Relaxed surfaces of Ni5Pt3 (P2/m)

Miller indices refer to the conventional cell with roughly a = 4.4 Å, b = 2.6 Å, c = 8.7 Å, beta = 102.2°. A slab's termination, or an adsorbate's site, needn't be the most stable one. Unless it was free, the lattice is the bulk crystal's, which may come from another functional.

A (001) slab (Ni5Pt3, net moment 5.6 μB), relaxed in r2SCAN with the first 4 atoms held:
8
Lattice="2.6722 0 0 0 4.4441 0 0 0 20.5298" pbc="T T F"
Ni 0 1.501 5.922
Pt 1.336 3.724 5.869
Ni 0 0 7.921
Ni 1.336 2.222 7.921
Pt 1.336 0.737 9.958
Ni 0 2.946 9.96
Ni 0 1.332 12.147
Pt 1.336 3.526 12.168

A (001) slab with F added as an adsorbate (FNi20Pt12, net moment 22.6 μB), relaxed in r2SCAN with the first 16 atoms held:
33
Lattice="5.3443 4.4441 0 -5.3443 4.4441 0 0 0 20.5298" pbc="T T F"
Ni 0 1.501 5.922
Pt -4.008 3.724 5.869
Pt -1.336 3.724 5.869
Pt 1.336 3.724 5.869
Pt 4.008 3.724 5.869
Ni -2.672 5.945 5.922
Ni 0 5.945 5.922
Ni 2.672 5.945 5.922
Ni 0 0 7.921
Ni -1.336 2.222 7.921
Ni 1.336 2.222 7.921
Ni -2.672 4.444 7.921
Ni 0 4.444 7.921
Ni 2.672 4.444 7.921
Ni -1.336 6.666 7.921
Ni 1.336 6.666 7.921
Ni -2.67 2.936 9.928
Ni 0.001 2.937 9.926
Ni 2.671 2.936 9.926
Ni -0.002 7.38 9.928
Pt -4.008 5.167 9.956
Pt -1.325 5.186 9.992
Pt 1.336 5.181 9.967
Pt 3.997 5.186 9.992
Pt 1.336 3.386 12.098
Pt -4.009 3.538 12.096
Pt -1.33 3.469 12.135
Pt 4.001 3.469 12.135
Ni -0.03 1.271 12.176
Ni -2.643 5.715 12.175
Ni 0.001 5.7 12.257
Ni 2.67 5.7 12.258
F 1.334 5.888 13.695

A (001) slab with F added as an adsorbate (FNi20Pt12, net moment 22.7 μB), relaxed in r2SCAN with the first 16 atoms held:
33
Lattice="5.3443 4.4441 0 -5.3443 4.4441 0 0 0 20.5298" pbc="T T F"
Ni 0 1.287 5.861
Pt -4.008 3.48 5.86
Pt -1.336 3.48 5.86
Pt 1.336 3.48 5.86
Pt 4.008 3.48 5.86
Ni -2.672 5.732 5.861
Ni 0 5.732 5.861
Ni 2.672 5.732 5.861
Pt -4.008 5.162 8.047
Pt -1.336 5.162 8.047
Pt 1.336 5.162 8.047
Pt 4.008 5.162 8.047
Ni -2.672 2.918 8.076
Ni 0 2.918 8.076
Ni 2.672 2.918 8.076
Ni 0 7.362 8.076
Ni -1.362 2.181 10.108
Ni 1.336 2.206 10.081
Ni -2.666 4.429 10.099
Ni -0.005 4.433 10.11
Ni 2.678 4.433 10.11
Ni -1.31 6.625 10.108
Ni 1.336 6.651 10.081
Ni -0.006 8.873 10.099
Ni -0.036 1.471 12.095
Pt 1.336 3.619 12.119
Pt -1.34 3.694 12.142
Pt 4.012 3.694 12.142
Pt -4.008 3.761 12.121
Ni -2.636 5.915 12.095
Ni 0.043 5.921 12.163
Ni 2.629 5.921 12.163
F 1.336 5.791 13.699
